Relaxed structures from a DFT study of these cases:
- H2O adsorbed on a full inhibitor layer of acetylacetone (enol) (bound by Hacac + OH* → C5H7O2* + H2O; 2.0 per nm²) on amorphous TiO2 with 4.1 OH per nm²
- the reaction C5H7O2* + H2O → Hacac + OH* at a full inhibitor layer of acetylacetone (enol) (bound by Hacac + OH* → C5H7O2* + H2O; 2.0 per nm²) on amorphous TiO2 with 4.1 OH per nm²

They can include metastable forms and reference structures, such as a clean host or a free molecule. Learned potentials proposed many of the starting structures, and made any amorphous part.

A slab (C15H26O79Ti36), relaxed in r2SCAN+rVV10 with the first 47 atoms held:
156
Lattice="13 0 0 -6.5 11.2583 0 0 0 30" pbc="T T F"
O 7.145 3.862 6
O -3.152 5.491 6.403
O 4.19 3.112 6.476
O 3.922 0.177 6.751
Ti 8.773 4.061 6.781
O -2.293 8.465 6.923
O 9.6 2.466 7.042
Ti 5.65 3.967 7.07
Ti -2.344 6.75 7.475
Ti 3.905 1.723 7.724
O 5.365 5.664 7.66
Ti -2.189 10.043 7.885
O -0.652 6.258 7.987
Ti 9.406 1.253 8.396
O 8.118 4.448 8.43
O 4.618 8.38 8.356
O 4.009 11.092 8.418
O 5.609 2.754 8.466
O 7.615 0.843 8.588
O 2.293 1.978 8.579
O -0.467 9.516 8.633
O -3.709 9.711 8.83
Ti 5.281 6.845 9.042
O 4.681 0.531 9.054
O -3.212 6.684 9.059
O 7.301 7.459 9.077
O 1.489 4.777 9.332
O 6.505 10.214 9.357
Ti 4.756 9.804 9.48
Ti 6.247 1.338 9.596
Ti 8.244 5.801 9.605
Ti 0.101 5.889 9.558
Ti -5.105 9.102 9.731
O 9.809 2.031 9.945
O 3.756 6.204 9.909
Ti 1.299 1.832 10.098
Ti 0.307 9.35 10.187
O 2.165 9.78 10.227
O -0.526 1.768 10.281
O 6.402 5.481 10.282
O 0.693 7.411 10.531
Ti 2.87 4.807 10.566
O -1.097 5.112 10.661
O 4.293 3.589 10.766
O 5.373 8.192 10.752
O -0.17 11.157 10.923
O 1.778 0.325 10.963
O 6.802 2.547 11.115
Ti 10.978 1.441 11.208
O 8.886 5.049 11.162
O 1.809 3.085 11.336
O -1.387 9.012 11.267
O 4.4 10.74 11.27
Ti 5.822 4.223 11.411
O -4.428 8.868 11.477
Ti -2.455 4.99 11.826
Ti 2.676 10.13 11.964
O 10.697 3.099 12.139
O 1.932 5.511 12.103
O 8.843 0.762 12.178
O 4.647 5.55 12.263
Ti 1.52 7.303 12.292
O 3.12 8.111 12.272
Ti -2.827 8.647 12.317
Ti 5.079 7.475 12.351
O 0.944 9.349 12.421
O -2.464 6.823 12.478
Ti 2.119 0.047 12.747
Ti 7.547 1.869 12.736
Ti -0.704 10.435 12.67
O -2.677 10.647 12.786
O 6.817 6.951 12.93
O 11.828 1.212 13.146
Ti 1.852 3.384 13.199
O 6.252 3.9 13.336
O 5.534 8.999 13.336
O 6.44 0.684 13.556
O 2.153 1.629 13.561
O -2.146 4.838 13.759
O -5.626 10.426 13.789
Ti -1.475 3.055 13.873
O -1.102 9.098 13.942
O 3.458 10.318 13.901
Ti 5.302 10.781 13.894
O 0.258 3.654 13.979
O 0.589 6.926 13.951
O -3.78 8.242 14.043
Ti 7.302 8.349 13.951
O 8.402 2.751 14.149
Ti 4.701 4.999 14.067
H 0.381 5.989 14.096
O 3.203 4.019 14.229
Ti -2.903 6.524 14.376
O 4.368 6.775 14.37
O 8.577 5.667 14.942
H 7.619 0.39 15.039
Ti 7.421 4.324 14.958
Ti -0.282 8.248 15.342
O 1.472 9.034 15.344
O 10.784 2.646 15.451
O 5.853 5.09 15.568
O -1.68 6.986 15.555
O 6.713 7.939 15.595
O 8.362 0.457 15.671
Ti 2.93 9.903 15.711
O 5.111 11.038 15.696
Ti 9.091 2.185 15.99
Ti 5.062 7.126 16.09
O 4.101 8.593 16.307
H 5.816 10.733 16.336
O 7.914 3.428 16.506
O -0.876 9.645 16.582
H 2.575 3.296 16.68
O 3.528 5.903 16.746
H -5.086 10.548 16.742
H 7.108 9.249 16.777
O 0.379 7.301 17.073
H 1.484 4.549 17.245
O -5.85 10.147 17.171
C 2.387 3.995 17.502
C 3.549 4.938 17.569
O 9.754 1.73 17.72
H -0.824 2.804 17.691
O 2.807 10.354 17.686
H 6.224 0.714 17.786
C -0.613 9.891 17.815
H 4.53 0.269 17.939
O 5.808 6.661 17.881
C 5.537 0.013 18.271
C 0.398 7.698 18.269
C 10.779 1.426 18.431
H 2.253 3.43 18.424
C 4.597 4.727 18.478
C 5.675 5.601 18.589
C 3.65 10.315 18.631
C -1.24 2.526 18.665
H 3.761 8.198 18.724
C -0.043 8.97 18.68
C 10.954 0.161 18.97
H -1.755 3.409 19.049
H 7.641 4.976 18.98
H 4.555 3.868 19.134
H 1.964 6.491 19.053
H 0.357 5.802 19.222
H 5.62 0.126 19.35
H -0.438 2.23 19.337
C 0.926 6.731 19.289
C 3.759 9.044 19.411
C 6.782 5.333 19.558
H 11.769 0.009 19.664
H 0.077 9.248 19.718
H 7.081 6.259 20.049
H 2.866 8.959 20.038
H 4.642 9.019 20.047
H 6.517 4.577 20.294
H 0.865 7.122 20.303

A slab (C15H26O79Ti36), relaxed in r2SCAN+rVV10 with the first 47 atoms held:
156
Lattice="13 0 0 -6.5 11.2583 0 0 0 30" pbc="T T F"
O 7.145 3.862 6
O -3.152 5.491 6.403
O 4.19 3.112 6.476
O 3.922 0.177 6.751
Ti 8.773 4.061 6.781
O -2.293 8.465 6.923
O 9.6 2.466 7.042
Ti 5.65 3.967 7.07
Ti -2.344 6.75 7.475
Ti 3.905 1.723 7.724
O 5.365 5.664 7.66
Ti -2.189 10.043 7.885
O -0.652 6.258 7.987
Ti 9.406 1.253 8.396
O 8.118 4.448 8.43
O 4.618 8.38 8.356
O 4.009 11.092 8.418
O 5.609 2.754 8.466
O 7.615 0.843 8.588
O 2.293 1.978 8.579
O -0.467 9.516 8.633
O -3.709 9.711 8.83
Ti 5.281 6.845 9.042
O 4.681 0.531 9.054
O -3.212 6.684 9.059
O 7.301 7.459 9.077
O 1.489 4.777 9.332
O 6.505 10.214 9.357
Ti 4.756 9.804 9.48
Ti 6.247 1.338 9.596
Ti 8.244 5.801 9.605
Ti 0.101 5.889 9.558
Ti -5.105 9.102 9.731
O 9.809 2.031 9.945
O 3.756 6.204 9.909
Ti 1.299 1.832 10.098
Ti 0.307 9.35 10.187
O 2.165 9.78 10.227
O -0.526 1.768 10.281
O 6.402 5.481 10.282
O 0.693 7.411 10.531
Ti 2.87 4.807 10.566
O -1.097 5.112 10.661
O 4.293 3.589 10.766
O 5.373 8.192 10.752
O -0.17 11.157 10.923
O 1.778 0.325 10.963
O 6.791 2.549 11.125
Ti 10.979 1.431 11.202
O 8.885 5.027 11.154
O -1.393 9 11.242
O 1.808 3.086 11.337
O 4.391 10.739 11.261
Ti 5.813 4.236 11.425
O -4.41 8.853 11.461
Ti -2.46 4.973 11.82
Ti 2.687 10.11 11.963
O 10.694 3.082 12.141
O 1.934 5.515 12.098
O 8.835 0.746 12.179
O 4.647 5.564 12.275
Ti 1.503 7.297 12.296
O 3.108 8.122 12.293
Ti -2.816 8.635 12.31
Ti 5.084 7.488 12.362
O 0.932 9.349 12.409
O -2.49 6.801 12.469
Ti 2.139 0.065 12.743
Ti 7.541 1.848 12.729
Ti -0.71 10.428 12.653
O -2.666 10.649 12.765
O 6.812 6.98 12.932
O 11.835 1.201 13.155
Ti 1.848 3.391 13.202
O 5.519 9.03 13.345
O 6.241 3.92 13.36
O 6.423 0.669 13.555
O 2.16 1.646 13.568
O -5.596 10.415 13.737
O -2.177 4.818 13.764
Ti -1.485 3.041 13.87
O 0.497 6.856 13.893
O -1.148 9.046 13.889
O 3.472 10.366 13.948
Ti 5.343 10.793 13.94
O 0.237 3.663 13.961
H 0.28 5.916 14.006
O -3.79 8.225 14.038
Ti 7.298 8.377 13.968
Ti 4.695 5.027 14.094
O 8.373 2.716 14.163
O 3.193 4.049 14.226
Ti -2.963 6.507 14.356
O 4.378 6.81 14.379
O 8.539 5.64 14.938
H 7.516 0.392 14.988
Ti 7.387 4.293 14.993
O 1.438 8.911 15.165
Ti -0.334 8.202 15.293
O 10.76 2.616 15.45
O 8.253 0.412 15.636
O 5.838 5.082 15.606
O -1.732 6.948 15.556
O 6.686 7.97 15.591
Ti 2.776 9.87 15.653
O 5.382 11.069 15.744
Ti 9.056 2.117 15.978
Ti 5.045 7.217 16.101
O 4.117 8.729 16.28
H 5.574 10.291 16.293
O 7.928 3.373 16.53
O -0.892 9.654 16.481
H 2.489 3.416 16.655
H -1.632 4.024 16.707
O 3.472 5.991 16.702
H -1.406 5.537 16.756
O 0.317 7.343 17.055
H 1.364 4.649 17.201
O -1.332 4.731 17.294
C 2.277 4.116 17.471
O 9.759 1.479 17.641
C 3.433 5.06 17.561
O 2.451 10.161 17.632
H 4.206 0.173 17.695
H -0.618 2.116 17.814
C -0.922 9.809 17.755
H 5.891 0.631 17.903
O 5.704 6.762 17.907
C -1.368 11.162 18.207
C 0.045 7.613 18.26
C 10.682 1.054 18.425
H 2.131 3.549 18.39
C 4.431 4.881 18.537
C 3.245 10.037 18.615
C 11.79 2 18.728
C 5.516 5.74 18.661
H 3.219 7.924 18.683
C -0.558 8.822 18.658
H -1.598 2.991 18.963
C 4.156 11.038 18.983
H -0.183 5.682 19.061
H 4.345 4.052 19.225
H 7.483 5.206 19.188
H 1.454 6.309 19.182
C 0.402 6.579 19.282
H -1.503 11.214 19.285
C 3.18 8.759 19.385
H -0.566 1.631 19.524
C 6.566 5.515 19.7
H -0.685 9.014 19.714
H 4.892 10.807 19.74
H 2.21 8.715 19.889
H 3.975 8.67 20.122
H 6.786 6.451 20.214
H 0.203 6.917 20.298
H 6.283 4.748 20.417

A slab (C15H24O78Ti36), relaxed in r2SCAN+rVV10 with the first 47 atoms held:
153
Lattice="13 0 0 -6.5 11.2583 0 0 0 30" pbc="T T F"
O 7.145 3.862 6
O -3.152 5.491 6.403
O 4.19 3.112 6.476
O 3.922 0.177 6.751
Ti 8.773 4.061 6.781
O -2.293 8.465 6.923
O 9.6 2.466 7.042
Ti 5.65 3.967 7.07
Ti -2.344 6.75 7.475
Ti 3.905 1.723 7.724
O 5.365 5.664 7.66
Ti -2.189 10.043 7.885
O -0.652 6.258 7.987
Ti 9.406 1.253 8.396
O 8.118 4.448 8.43
O 4.618 8.38 8.356
O 4.009 11.092 8.418
O 5.609 2.754 8.466
O 7.615 0.843 8.588
O 2.293 1.978 8.579
O -0.467 9.516 8.633
O -3.709 9.711 8.83
Ti 5.281 6.845 9.042
O 4.681 0.531 9.054
O -3.212 6.684 9.059
O 7.301 7.459 9.077
O 1.489 4.777 9.332
O 6.505 10.214 9.357
Ti 4.756 9.804 9.48
Ti 6.247 1.338 9.596
Ti 8.244 5.801 9.605
Ti 0.101 5.889 9.558
Ti -5.105 9.102 9.731
O 9.809 2.031 9.945
O 3.756 6.204 9.909
Ti 1.299 1.832 10.098
Ti 0.307 9.35 10.187
O 2.165 9.78 10.227
O -0.526 1.768 10.281
O 6.402 5.481 10.282
O 0.693 7.411 10.531
Ti 2.87 4.807 10.566
O -1.097 5.112 10.661
O 4.293 3.589 10.766
O 5.373 8.192 10.752
O -0.17 11.157 10.923
O 1.778 0.325 10.963
O 6.795 2.548 11.119
Ti 10.981 1.432 11.206
O 8.895 5.043 11.159
O 1.805 3.084 11.34
O -1.381 8.995 11.252
O 4.387 10.737 11.263
Ti 5.813 4.236 11.426
O -4.399 8.828 11.461
Ti -2.452 4.972 11.832
Ti 2.689 10.111 11.972
O 10.698 3.079 12.146
O 1.932 5.514 12.1
O 8.835 0.748 12.194
O 4.642 5.565 12.272
Ti 1.513 7.297 12.285
O 3.116 8.128 12.291
Ti -2.813 8.622 12.319
Ti 5.093 7.488 12.365
O 0.933 9.369 12.432
O -2.451 6.796 12.5
Ti -0.709 10.464 12.616
Ti 2.142 0.071 12.745
Ti 7.55 1.87 12.734
O -2.661 10.653 12.743
O 6.819 6.969 12.934
O 11.829 1.183 13.151
Ti 1.849 3.39 13.211
O 5.538 9.025 13.34
O 6.236 3.918 13.35
O 6.416 0.689 13.545
O 2.188 1.648 13.574
O -5.575 10.406 13.737
O -2.161 4.804 13.773
Ti -1.488 3.019 13.887
O 0.504 6.934 13.872
O -1.17 9.103 13.9
Ti 5.323 10.775 13.943
O 0.243 3.627 13.98
H 0.278 6.001 14.011
Ti 7.329 8.369 13.961
O 3.458 10.323 13.971
Ti 4.69 5.028 14.089
O -3.751 8.211 14.058
O 8.376 2.745 14.154
O 3.18 4.064 14.248
Ti -2.886 6.491 14.403
O 4.375 6.808 14.384
H 7.561 0.403 14.987
Ti 7.406 4.324 14.975
O 8.589 5.656 14.954
H 4.63 0.336 15.292
Ti -0.417 8.297 15.284
O 10.746 2.565 15.443
O 1.406 8.853 15.432
O 8.289 0.419 15.64
O 5.849 5.111 15.583
O -1.6 6.889 15.583
O 6.715 7.976 15.579
Ti 2.801 9.842 15.716
O 5.405 11.058 15.738
Ti 9.049 2.138 16.003
H -3.173 10.629 15.966
Ti 5.083 7.193 16.102
C 4.153 0.036 16.229
O 4.156 8.708 16.286
H 5.641 10.295 16.288
O 7.899 3.413 16.509
O -0.988 9.393 16.647
H 3.766 0.928 16.72
H 2.058 3.84 16.74
O 3.507 6.04 16.781
C -1.372 10.564 17.1
O 2.716 10.354 17.63
O 9.704 1.669 17.721
C 2.207 4.321 17.71
C 3.472 5.119 17.654
H -0.884 2.728 17.921
H 1.365 5 17.861
O 5.833 6.702 17.867
C -0.903 11.087 18.266
H 5.268 0.831 18.511
C 10.657 1.346 18.524
H 2.221 3.57 18.498
C 4.537 4.847 18.525
C 5.665 5.658 18.594
C 3.492 10.24 18.624
H 2.971 8.186 18.816
C -1.381 2.438 18.852
H 7.617 4.969 18.945
C 10.772 0.073 19.059
O 0.374 9.278 19.136
H 11.079 3.317 19.208
H 4.453 4.017 19.212
C 0.045 10.456 19.173
C 3.584 8.924 19.324
H 4.624 8.593 19.36
C 6.78 5.349 19.539
H -0.638 2.13 19.584
H 7.754 0.884 19.707
H 5.013 11.163 19.829
H 7.118 6.261 20.03
C 7.139 0.133 20.211
H 6.502 4.599 20.277
H 3.231 9.035 20.352
H 6.355 0.669 20.751
H 1.251 10.829 20.914

A slab (C10H18O77Ti36), relaxed in r2SCAN+rVV10 with the first 47 atoms held:
141
Lattice="13 0 0 -6.5 11.2583 0 0 0 30" pbc="T T F"
O 7.145 3.862 6
O -3.152 5.491 6.403
O 4.19 3.112 6.476
O 3.922 0.177 6.751
Ti 8.773 4.061 6.781
O -2.293 8.465 6.923
O 9.6 2.466 7.042
Ti 5.65 3.967 7.07
Ti -2.344 6.75 7.475
Ti 3.905 1.723 7.724
O 5.365 5.664 7.66
Ti -2.189 10.043 7.885
O -0.652 6.258 7.987
Ti 9.406 1.253 8.396
O 8.118 4.448 8.43
O 4.618 8.38 8.356
O 4.009 11.092 8.418
O 5.609 2.754 8.466
O 7.615 0.843 8.588
O 2.293 1.978 8.579
O -0.467 9.516 8.633
O -3.709 9.711 8.83
Ti 5.281 6.845 9.042
O 4.681 0.531 9.054
O -3.212 6.684 9.059
O 7.301 7.459 9.077
O 1.489 4.777 9.332
O 6.505 10.214 9.357
Ti 4.756 9.804 9.48
Ti 6.247 1.338 9.596
Ti 8.244 5.801 9.605
Ti 0.101 5.889 9.558
Ti -5.105 9.102 9.731
O 9.809 2.031 9.945
O 3.756 6.204 9.909
Ti 1.299 1.832 10.098
Ti 0.307 9.35 10.187
O 2.165 9.78 10.227
O -0.526 1.768 10.281
O 6.402 5.481 10.282
O 0.693 7.411 10.531
Ti 2.87 4.807 10.566
O -1.097 5.112 10.661
O 4.293 3.589 10.766
O 5.373 8.192 10.752
O -0.17 11.157 10.923
O 1.778 0.325 10.963
O 6.793 2.552 11.122
Ti 10.981 1.428 11.203
O 8.89 5.039 11.158
O 1.806 3.086 11.337
O -1.377 8.995 11.264
O 4.388 10.734 11.262
Ti 5.812 4.24 11.429
O -4.404 8.821 11.458
Ti -2.456 4.971 11.825
Ti 2.687 10.108 11.971
O 10.696 3.076 12.141
O 1.94 5.509 12.1
O 8.838 0.743 12.193
O 4.647 5.571 12.279
Ti 1.513 7.295 12.282
O 3.118 8.127 12.296
Ti -2.82 8.624 12.317
Ti 5.094 7.494 12.366
O 0.935 9.362 12.435
O -2.454 6.797 12.49
Ti -0.716 10.461 12.633
Ti 2.145 0.087 12.747
Ti 7.548 1.861 12.728
O -2.667 10.653 12.74
O 6.823 6.977 12.932
O 11.843 1.187 13.144
Ti 1.857 3.408 13.206
O 5.541 9.031 13.343
O 6.242 3.929 13.359
O 6.416 0.692 13.543
O 2.187 1.666 13.572
O -5.572 10.413 13.73
O -2.167 4.802 13.763
O 0.487 6.883 13.845
Ti -1.478 3.023 13.873
O -1.167 9.137 13.942
Ti 5.338 10.785 13.946
O 0.248 3.65 13.969
H 0.246 5.949 13.952
Ti 7.333 8.376 13.954
O 3.471 10.334 13.979
Ti 4.703 5.034 14.097
O -3.749 8.214 14.053
O 8.372 2.732 14.158
O 3.188 4.079 14.25
Ti -2.893 6.487 14.389
O 4.388 6.818 14.396
H 7.536 0.38 14.999
Ti 7.409 4.316 14.991
O 8.581 5.65 14.955
Ti -0.367 8.265 15.269
O 1.46 8.798 15.347
O 10.756 2.566 15.425
O 8.28 0.398 15.636
O 5.855 5.106 15.602
O -1.615 6.885 15.558
O 6.731 7.978 15.579
Ti 2.794 9.84 15.704
O 5.429 11.085 15.739
Ti 9.058 2.119 15.971
Ti 5.095 7.222 16.1
O 4.185 8.75 16.292
H 5.608 10.31 16.295
O 7.941 3.399 16.52
H 2.186 3.758 16.749
O 3.507 6.079 16.793
O -0.782 9.18 16.795
H -1.692 9.193 17.105
H -0.718 2.332 17.641
O 9.751 1.534 17.651
C 2.232 4.322 17.685
H 1.357 4.974 17.704
C 3.475 5.156 17.663
O 2.568 10.209 17.663
O 5.828 6.751 17.883
C 10.724 1.156 18.395
H 2.206 3.632 18.527
C -1.191 2.155 18.612
C 4.528 4.903 18.555
C 5.653 5.718 18.623
C 3.355 10.127 18.653
H 3.579 8.035 18.796
H -1.617 3.107 18.935
H 7.604 5.041 19.007
C 4.256 11.155 18.983
H 4.447 4.072 19.239
H -0.445 1.81 19.325
C 3.307 8.866 19.452
C 6.758 5.424 19.586
H 5.013 10.96 19.729
H 2.275 8.697 19.767
H 7.084 6.345 20.07
H 6.475 4.682 20.328
H 3.964 8.886 20.318

A slab (C10H18O77Ti36), relaxed in r2SCAN+rVV10 with the first 47 atoms held:
141
Lattice="13 0 0 -6.5 11.2583 0 0 0 30" pbc="T T F"
O 7.145 3.862 6
O -3.152 5.491 6.403
O 4.19 3.112 6.476
O 3.922 0.177 6.751
Ti 8.773 4.061 6.781
O -2.293 8.465 6.923
O 9.6 2.466 7.042
Ti 5.65 3.967 7.069
Ti -2.344 6.75 7.476
Ti 3.905 1.723 7.724
O 5.365 5.664 7.66
Ti -2.189 10.043 7.885
O -0.652 6.258 7.987
Ti 9.406 1.253 8.396
O 8.118 4.448 8.43
O 4.618 8.38 8.356
O 4.009 11.092 8.418
O 5.609 2.754 8.466
O 7.615 0.843 8.588
O 2.293 1.978 8.579
O -0.467 9.516 8.633
O -3.709 9.711 8.83
Ti 5.281 6.845 9.042
O 4.681 0.531 9.054
O -3.212 6.684 9.059
O 7.301 7.459 9.077
O 1.489 4.777 9.332
O 6.505 10.214 9.358
Ti 4.756 9.804 9.48
Ti 6.247 1.338 9.596
Ti 8.244 5.801 9.605
Ti 0.102 5.889 9.558
Ti -5.104 9.102 9.731
O 9.808 2.031 9.945
O 3.756 6.204 9.909
Ti 1.299 1.832 10.098
Ti 0.307 9.35 10.187
O 2.165 9.78 10.227
O -0.526 1.768 10.281
O 6.402 5.481 10.282
O 0.693 7.411 10.531
Ti 2.87 4.807 10.566
O -1.097 5.112 10.661
O 4.293 3.589 10.766
O 5.373 8.192 10.752
O -0.17 11.157 10.923
O 1.778 0.325 10.963
O 6.793 2.563 11.111
Ti 10.981 1.428 11.201
O 8.894 5.044 11.16
O 1.805 3.086 11.339
O -1.362 8.982 11.309
O 4.394 10.735 11.256
Ti 5.809 4.245 11.433
O -4.419 8.787 11.45
Ti -2.453 4.967 11.829
Ti 2.693 10.111 11.966
O 10.692 3.073 12.147
O 1.94 5.512 12.098
O 8.842 0.74 12.181
O 4.646 5.577 12.287
Ti 1.515 7.301 12.283
O 3.124 8.123 12.293
Ti -2.851 8.609 12.307
Ti 5.096 7.496 12.366
O 0.942 9.353 12.429
O -2.445 6.791 12.503
Ti 2.159 0.097 12.748
Ti 7.542 1.855 12.706
Ti -0.714 10.429 12.662
O -2.677 10.606 12.752
O 6.827 6.971 12.939
O 11.87 1.195 13.132
Ti 1.862 3.416 13.208
O 5.557 9.029 13.344
O 6.241 3.935 13.362
O 6.403 0.706 13.52
O 2.215 1.675 13.572
O -5.557 10.413 13.716
O -2.161 4.797 13.77
O 0.452 6.859 13.829
Ti -1.479 3.017 13.878
H 0.172 5.931 13.897
O 3.505 10.351 13.944
Ti 5.378 10.796 13.932
O 0.251 3.642 13.971
O -3.739 8.214 14.044
Ti 7.335 8.368 13.96
O 8.363 2.715 14.147
Ti 4.708 5.043 14.109
O -1.077 9.245 14.09
O 3.187 4.096 14.254
Ti -2.9 6.479 14.397
O 4.399 6.83 14.411
H 7.509 0.345 14.915
Ti 7.405 4.297 15
O 8.574 5.634 14.957
O 1.57 8.707 15.183
Ti -0.302 8.188 15.3
O 10.741 2.533 15.417
O 8.239 0.344 15.571
O 5.855 5.089 15.616
O -1.624 6.882 15.559
O 6.732 7.974 15.585
Ti 2.795 9.815 15.626
O 5.469 11.086 15.722
Ti 9.037 2.065 15.931
Ti 5.086 7.251 16.116
O 4.201 8.798 16.321
H 5.576 10.292 16.273
O 7.95 3.352 16.516
H 2.127 3.819 16.718
O 3.488 6.109 16.788
O -0.383 8.937 16.95
H 0.38 9.375 17.355
O 9.696 1.345 17.581
O 2.294 10.047 17.616
H -0.739 1.986 17.65
C 2.191 4.36 17.667
H 1.324 5.022 17.71
C 3.442 5.18 17.652
O 5.801 6.759 17.893
C 10.617 0.897 18.351
H 2.164 3.652 18.493
C 4.49 4.913 18.546
C 11.762 1.816 18.609
C 5.619 5.722 18.626
C 3.069 9.935 18.62
H 3.265 7.852 18.815
C 4.042 10.896 18.94
H 11.391 2.784 18.951
H 7.566 5.037 19.013
H 4.401 4.077 19.224
H -0.529 1.407 19.325
C 2.936 8.691 19.436
C 6.719 5.419 19.59
H 1.882 8.523 19.664
H 4.773 10.649 19.697
H 7.048 6.335 20.08
H 6.43 4.674 20.328
H 3.521 8.718 20.352
